Relaxed structures from a DFT study of interstitial H in amorphous Sn-Zn oxide (Sn:Zn = 1:2)

They can include metastable forms and reference structures, such as a clean host or a free molecule. Learned potentials proposed many of the starting structures, and made any amorphous part.

A periodic cell (O88Sn22Zn44), relaxed in r2SCAN:
154
Lattice="12.6214 0 0 0 12.6214 0 0 0 12.6214" pbc="T T T"
Zn 8.156 5.632 0.105
Sn 7.498 2.332 0.16
Zn 11.968 2.107 0.336
O 3.75 3.422 0.381
O 11.631 6.916 0.534
O 1.127 5.397 0.631
Sn 4.94 8.73 0.638
Zn 1.803 3.589 0.676
Zn 10.816 8.68 0.717
Zn 10.104 0.07 0.792
O 3.262 9.739 0.84
Zn 5.249 0.39 0.866
O 11.071 3.723 0.871
O 9.28 10.976 0.932
O 7.551 7.157 1.039
O 8.168 4.03 1.055
O 4.468 6.837 1.224
Zn 1.459 9.008 1.194
O 8.966 1.554 1.38
Zn 0.334 11.606 1.421
Zn 2.626 6.282 1.578
O 11.776 0.553 1.671
O 6.045 2.152 1.717
Zn 11.921 5.367 1.678
O 12.316 9.717 1.766
Sn 4.581 3.515 2.22
O 0.906 2.829 2.275
Sn 9.653 3.319 2.266
O 4.711 12.135 2.418
O 10.025 8.412 2.492
O 5.737 8.866 2.473
Zn 8.755 7.01 2.625
O 1.768 7.686 2.596
O 2.989 4.743 2.691
O 5.901 4.859 2.839
Zn 9.094 11.005 2.8
O 1.436 12.485 2.813
Sn 5.617 6.855 2.915
O 9.896 5.342 3.012
Zn 3.33 0.471 3.294
Zn 7.056 1.416 3.265
Zn 5.122 10.522 3.308
Sn 12.611 1.287 3.389
O 7.697 12.132 3.398
O 12.522 5.271 3.596
Sn 11.544 9.1 3.62
O 3.857 2.347 3.655
O 10.911 2.42 3.68
O 8.273 2.982 3.784
Sn 1.513 4.016 3.826
O 7.313 6.779 3.991
O 10.518 10.729 4.008
O 3.279 10.122 4.151
O 4.174 7.08 4.272
Sn 2.482 8.349 4.32
Zn 7.312 4.596 4.379
Zn 1.461 11.241 4.374
O 0.679 9.438 4.543
O 1.073 2.308 4.789
Sn 10.891 5.671 4.76
Zn 9.545 2.122 5.046
O 12.543 0.032 5.114
O 6.297 1.183 5.144
O 11.022 7.672 5.071
O 5.819 10.707 5.13
O 2.867 12.528 5.186
Sn 7.245 12.062 5.344
Zn 4.736 2.328 5.452
O 2.122 4.806 5.508
O 5.852 4.142 5.632
Zn 10.848 11.738 5.622
O 9.206 0.268 5.691
O 8.853 5.508 5.705
Zn 3.579 5.976 5.737
Zn 7.68 7.272 5.823
Zn 4.03 11.076 5.82
O 2.685 7.846 6.244
Sn 1.538 0.974 6.311
O 8.778 8.794 6.334
O 11.411 4.982 6.536
O 3.2 2.24 6.768
O 9.631 2.75 6.88
O 11.249 10.354 6.915
Zn 1.678 3.758 7.058
Sn 10.642 8.446 7.092
O 7.555 11.438 7.241
O 6.369 7.995 7.254
Zn 4.447 8.402 7.414
Zn 8.957 0.906 7.505
O 0.563 2.247 7.508
Sn 9.548 4.701 7.482
O 4.257 5.509 7.486
O 3.899 10.251 7.516
O 1.474 11.99 7.517
Sn 5.944 4.475 7.563
O 12.38 7.713 7.676
Zn 1.559 8.369 7.765
Sn 7.634 9.485 7.891
Zn 11.412 2.421 8.033
O 9.824 6.64 8.175
Zn 12.524 10.979 8.179
O 5.745 2.726 8.353
O 7.728 4.595 8.448
O 1.429 5.09 8.41
Zn 12.239 5.862 8.389
Zn 4.039 1.874 8.476
O 10.598 0.755 8.684
Zn 6.369 12.236 8.803
O 4.462 0.044 8.911
O 3.232 7.721 8.858
O 9.476 9.063 8.89
Sn 2.893 11.335 8.896
O 10.827 4.053 9.018
O 7.807 0.984 9.085
O 1.397 9.861 9.054
Sn 3.095 5.747 9.21
O 6.622 10.349 9.345
Zn 7.172 2.784 9.696
O 4.905 5.315 10.025
O 11.75 10.949 10.026
O 1.754 0.142 10.065
O 3.405 2.893 10.085
Sn 9.656 7.213 10.143
O 11.726 6.663 10.214
Sn 9.508 0.71 10.325
Zn 10.02 10.242 10.394
Zn 6.008 6.75 10.454
O 7.63 7.613 10.48
Zn 5.427 9.844 10.628
O 3.56 10.387 10.611
Zn 2.901 8.36 10.723
Zn 10.056 3.966 10.762
O 2.216 6.26 10.924
Zn 0.507 9.893 10.855
O 8.801 11.6 10.855
Zn 12.608 12.5 10.931
O 8.915 2.457 11.12
Sn 2.585 1.522 11.207
O 9.297 5.589 11.247
Zn 4.655 3.847 11.326
O 4.805 8.066 11.338
O 6.485 3.382 11.417
O 9.82 8.686 11.643
O 11.055 0.762 11.691
Sn 0.394 6.583 11.746
O 1.193 8.453 11.898
O 1 2.363 11.992
O 6.788 0.488 12.322
Zn 7.903 8.529 12.262
O 0.941 11.308 12.265
Zn 2.917 11.251 12.302
O 6.45 9.889 12.425
O 3.598 0.418 12.451
Zn 7.709 11.438 12.492
